Relaxed structures from a DFT study of these cases:
- the reaction Sc(PMe3)* + PMe3(g) → Sc(PMe3)2* at a top Sc atom (originally bonded to 5 F) on ScF3(100) at its fivefold site
- the reaction Sc(PMe3)2* + 3 F* → Sc vacancy + ScF3(PMe3)2(g) at a top Sc atom (originally bonded to 5 F) on ScF3(100) at its fivefold site
- the reaction Sc* + 3 F* → Sc vacancy + ScF3(g) at a top Sc atom (originally bonded to 5 F) on ScF3(100) at its fivefold site
- the reaction Sc* + 3 F* + 2 PMe3(g) → Sc vacancy + ScF3(PMe3)2(g) at a top Sc atom (originally bonded to 5 F) on ScF3(100) at its fivefold site
- the etch reaction ScF3(s) + 2 PMe3(g) → ScF3(PMe3)2(g) of bulk ScF3 (Pm-3m)
- a top Sc atom (originally bonded to 5 F) carrying 1 PMe3 on ScF3(100) at its fivefold site
- a top Sc atom (originally bonded to 5 F) carrying 2 PMe3 on ScF3(100) at its fivefold site

They can include metastable forms and reference structures, such as a clean host or a free molecule. Learned potentials proposed many of the starting structures, and made any amorphous part.

A slab (C6F90H18P2Sc30), relaxed in r2SCAN+rVV10 with the first 35 atoms held:
146
Lattice="12.7155 0 0 0 12.7155 0 0 0 32.5" pbc="T T F"
F 8.837 1.39 6.002
F 1.21 3.934 6.002
F 6.298 6.477 6
F 11.379 9.02 6.001
F 3.749 11.561 6.002
Sc 8.912 1.263 7.825
Sc 1.282 3.806 7.824
Sc 6.368 6.349 7.822
Sc 11.455 8.892 7.823
Sc 3.825 11.435 7.824
F 10.866 0.598 7.906
F 0.639 1.844 7.917
F 3.237 3.141 7.907
F 5.725 4.387 7.915
F 8.323 5.684 7.906
F 10.812 6.931 7.918
F 0.694 8.227 7.903
F 3.183 9.474 7.919
F 5.78 10.771 7.904
F 8.268 12.017 7.918
F 4.487 0.663 8.087
F 6.963 1.904 8.101
F 9.573 3.205 8.089
F 12.049 4.447 8.099
F 1.943 5.748 8.091
F 4.419 6.989 8.096
F 7.029 8.292 8.088
F 9.506 9.533 8.1
F 12.117 10.835 8.087
F 1.877 12.076 8.102
Sc 0.005 0.001 8.293
Sc 5.091 2.544 8.293
Sc 10.177 5.087 8.293
Sc 2.548 7.63 8.292
Sc 7.634 10.173 8.293
F 9.102 1.274 9.962
F 1.324 3.713 9.998
F 6.418 6.159 9.972
F 11.566 8.807 9.957
F 3.848 11.312 9.972
F 12.565 0.115 10.225
F 5.105 2.722 10.196
F 10 5.095 10.209
F 2.437 7.774 10.207
F 7.592 10.335 10.205
F 6.829 8.338 11.708
F 4.387 0.685 11.83
Sc 8.921 1.253 11.855
F 12.015 4.378 11.889
Sc 6.353 6.395 11.933
Sc 11.439 8.894 11.898
F 9.555 9.573 11.884
Sc 3.854 11.461 11.934
F 7.04 1.862 11.997
Sc 1.262 3.829 11.979
F 4.391 6.911 11.977
F 1.88 12.038 12.034
F 8.392 12.087 11.982
F 3.203 3.268 12.137
F 1.819 5.77 12.06
F 10.848 6.967 12.058
F 12.037 10.827 12.092
F 5.778 10.907 12.143
F 0.678 1.882 12.195
Sc 5.089 2.548 12.235
Sc 10.164 5.079 12.24
F 8.285 5.785 12.228
F 0.635 8.342 12.23
F 3.237 9.547 12.196
Sc 0.008 0 12.267
F 9.486 3.151 12.288
F 5.791 4.435 12.254
Sc 2.545 7.651 12.264
Sc 7.649 10.138 12.313
F 10.794 0.698 12.389
F 7.972 8.783 13.886
F 0.984 3.949 14.003
F 6.264 6.573 13.964
F 11.233 8.864 13.979
F 3.815 11.662 13.993
F 5.309 1.99 14.083
F 10.468 5.116 14.211
F 2.58 7.619 14.229
F 7.722 11.158 14.213
F 0.075 12.559 14.269
F 5.521 9.763 14.75
F 3.083 2.716 14.852
F 5.168 4.451 15.516
Sc 7.416 9.705 15.549
F 6.988 2.588 15.812
F 8.145 5.222 15.776
Sc 4.372 11.131 15.795
Sc 1.607 3.601 15.877
Sc 6.227 6.129 15.89
Sc 11.349 8.834 15.877
Sc 4.842 2.49 16.036
F 0.809 1.728 16.12
F 2.037 5.555 16.106
F 0.494 8.163 16.052
F 12.158 10.649 16.131
H 8.123 0.056 16.158
F 9.56 3.12 16.207
Sc 10.366 4.913 16.209
F 9.441 9.542 16.19
Sc 0.556 12.44 16.247
F 4.747 0.407 16.25
H 9.784 0.641 16.255
F 4.475 6.974 16.323
Sc 2.521 7.551 16.335
F 3.346 9.483 16.288
F 12.261 4.279 16.403
F 10.724 6.975 16.356
F 7.073 7.92 16.395
F 2.417 11.858 16.354
C 8.993 0.137 16.812
F 6.209 10.863 16.777
H 9.337 11.861 17.118
F 3.114 3.143 17.171
Sc 7.734 3.588 17.375
F 6.553 5.288 17.676
F 5.767 2.775 17.82
F 12.503 12.635 17.914
F 9.432 4.823 17.971
F 2.248 7.594 18.161
P 8.549 1.158 18.252
H 6.404 0.097 18.445
H 10.847 1.559 18.87
C 7.276 0.167 19.095
C 10.01 1.033 19.328
H 7.637 11.877 19.321
H 10.308 12.708 19.467
H 7.325 6.451 19.72
H 5.037 4.624 19.762
H 6.975 0.661 20.019
P 7.348 4.079 20.14
H 9.794 1.483 20.296
H 8.881 5.929 20.37
H 5.201 3.018 20.451
C 5.567 4.042 20.515
C 7.801 5.816 20.466
H 5.365 4.449 21.509
H 7.486 6.123 21.465
H 7.815 2.196 21.625
C 8.071 3.256 21.608
H 9.158 3.348 21.584
H 7.7 3.719 22.525

A molecule (C6F3H18P2Sc), relaxed in r2SCAN+rVV10:
30
C6F3H18P2Sc
Sc 0.027 0.153 0.058
F 0.086 1.569 1.299
F 1.083 0.222 -1.505
F -1.075 -1.352 0.379
P 2.223 -0.937 1.339
C 2.93 -2.469 0.646
C 2.088 -1.307 3.119
C 3.623 0.229 1.266
H 2.2 -3.274 0.732
H 3.848 -2.759 1.161
H 3.141 -2.314 -0.412
H 1.339 -2.084 3.271
H 3.042 -1.638 3.536
H 1.757 -0.41 3.644
H 3.849 0.447 0.222
H 3.333 1.162 1.751
H 4.512 -0.174 1.755
P -2.219 1.028 -1.31
C -2.605 -0.196 -2.604
C -3.721 1.009 -0.278
C -2.34 2.619 -2.196
H -3.554 0.023 -3.1
H -2.653 -1.184 -2.144
H -1.803 -0.205 -3.343
H -4.623 1.168 -0.874
H -3.65 1.786 0.483
H -3.783 0.044 0.226
H -2.221 3.439 -1.488
H -1.535 2.684 -2.928
H -3.3 2.721 -2.707

A molecule (C6F3H18P2Sc), relaxed in r2SCAN+rVV10:
30
C6F3H18P2Sc
Sc -1.06 -0.574 1.672
F 0.291 -0.819 2.963
F -2.044 -2.193 1.528
F -2.216 0.873 1.946
P 0.835 1.395 1.029
C 2.584 0.871 1.007
C 0.77 2.642 -0.308
C 0.755 2.427 2.53
H 2.805 0.336 0.083
H 3.262 1.723 1.093
H 2.746 0.192 1.844
H -0.223 3.093 -0.33
H 0.951 2.166 -1.272
H 1.514 3.428 -0.158
H 1.506 3.22 2.516
H -0.242 2.861 2.608
H 0.913 1.783 3.396
P -0.925 -1.402 -0.98
C -0.093 -0.625 -2.411
C -0.289 -3.111 -1.019
C -2.637 -1.608 -1.57
H -0.234 -1.211 -3.322
H 0.976 -0.533 -2.214
H -0.498 0.375 -2.571
H -0.449 -3.573 -1.995
H -0.811 -3.68 -0.25
H 0.777 -3.119 -0.79
H -3.189 -2.16 -0.811
H -3.106 -0.631 -1.696
H -2.669 -2.146 -2.52
